Relaxed structures: I4/mcm Ta2Ni(101) on Fm-3m HoS(100)

5 cells of Ta2Ni(101) on 8 of HoS(100), with [10-1] along [011]; the film is strained by +0.1% and −1.5% in the plane and +0.6% along its normal. The learned potential PET-MAD placed the film on the substrate, for up to three pairs of terminations. DFT then relaxed up to 6 Å on each side of the interface, with the rest of the substrate held and the rest of the film rigid, and the same atoms of each slab alone.

The strained slab of I4/mcm Ta2Ni(101) alone (35 Ni and 70 Ta atoms), relaxed in r2SCAN+rVV10:
105
Lattice="-7.7177 0 0 -3.8588 -15.4353 0 0 0 25.6" pbc="T T F"
Ta -6.163 -12.457 6.511
Ta -10.022 -9.37 6.511
Ta -6.163 -6.283 6.511
Ta -2.304 -3.196 6.511
Ta -6.163 -0.109 6.511
Ta -8.546 -13.5 7.464
Ta -4.687 -10.413 7.464
Ta -8.546 -7.326 7.464
Ta -4.687 -4.239 7.464
Ta -0.828 -1.152 7.464
Ni -6.149 -14.546 7.711
Ni -10.007 -11.459 7.711
Ni -6.149 -8.372 7.711
Ni -2.29 -5.285 7.711
Ni -6.149 -2.198 7.711
Ta -3.769 -13.539 7.949
Ta -7.628 -10.452 7.949
Ta -3.769 -7.365 7.949
Ta -7.628 -4.278 7.949
Ta -3.769 -1.19 7.949
Ta -6.119 -12.423 9.3
Ta -9.977 -9.336 9.3
Ta -6.119 -6.249 9.3
Ta -2.26 -3.162 9.3
Ta -6.119 -0.075 9.3
Ni -7.615 -14.556 9.623
Ni -3.756 -11.468 9.623
Ni -7.615 -8.381 9.623
Ni -3.756 -5.294 9.623
Ni -7.615 -2.207 9.623
Ta -9.131 -12.446 10.002
Ta -5.272 -9.359 10.002
Ta -9.131 -6.272 10.002
Ta -5.272 -3.185 10.002
Ta -1.413 -0.098 10.002
Ta -3.75 -13.563 11.184
Ta -7.609 -10.476 11.184
Ta -3.75 -7.389 11.184
Ta -7.609 -4.302 11.184
Ta -3.75 -1.215 11.184
Ni -9.082 -14.541 11.544
Ni -5.223 -11.455 11.544
Ni -9.082 -8.367 11.544
Ni -5.223 -5.28 11.544
Ni -1.364 -2.193 11.544
Ta -6.71 -13.565 11.895
Ta -2.851 -10.478 11.895
Ta -6.71 -7.391 11.895
Ta -2.851 -4.304 11.895
Ta -6.71 -1.217 11.895
Ta -9.056 -12.443 13.118
Ta -5.198 -9.356 13.118
Ta -9.057 -6.269 13.118
Ta -5.198 -3.182 13.118
Ta -1.339 -0.095 13.118
Ni -10.542 -14.553 13.46
Ni -6.684 -11.466 13.46
Ni -2.825 -8.379 13.46
Ni -6.684 -5.292 13.46
Ni -2.825 -2.205 13.46
Ta -4.319 -12.446 13.808
Ta -8.178 -9.359 13.808
Ta -4.319 -6.272 13.808
Ta -8.178 -3.185 13.808
Ta -4.319 -0.098 13.808
Ta -6.664 -13.578 15
Ta -2.805 -10.491 15
Ta -6.664 -7.404 15
Ta -2.805 -4.317 15
Ta -6.664 -1.23 15
Ni -4.312 -14.54 15.364
Ni -8.171 -11.453 15.364
Ni -4.312 -8.365 15.364
Ni -8.171 -5.278 15.364
Ni -4.312 -2.191 15.364
Ta -9.66 -13.574 15.689
Ta -5.801 -10.487 15.689
Ta -1.943 -7.4 15.689
Ta -5.801 -4.313 15.689
Ta -1.943 -1.226 15.689
Ta -4.341 -12.487 17.031
Ta -8.2 -9.4 17.031
Ta -4.341 -6.313 17.031
Ta -8.2 -3.226 17.031
Ta -4.342 -0.138 17.031
Ni -5.785 -14.563 17.282
Ni -9.644 -11.476 17.282
Ni -5.785 -8.389 17.282
Ni -1.927 -5.302 17.282
Ni -5.785 -2.215 17.282
Ta -7.281 -12.484 17.518
Ta -3.422 -9.397 17.518
Ta -7.281 -6.31 17.518
Ta -3.422 -3.223 17.518
Ta -7.281 -0.136 17.518
Ta -9.707 -13.531 18.59
Ta -5.848 -10.444 18.59
Ta -1.989 -7.357 18.59
Ta -5.848 -4.27 18.59
Ta -1.989 -1.183 18.59
Ni -7.406 -14.444 19.085
Ni -3.547 -11.357 19.085
Ni -7.406 -8.27 19.085
Ni -3.547 -5.183 19.085
Ni -7.406 -2.096 19.085
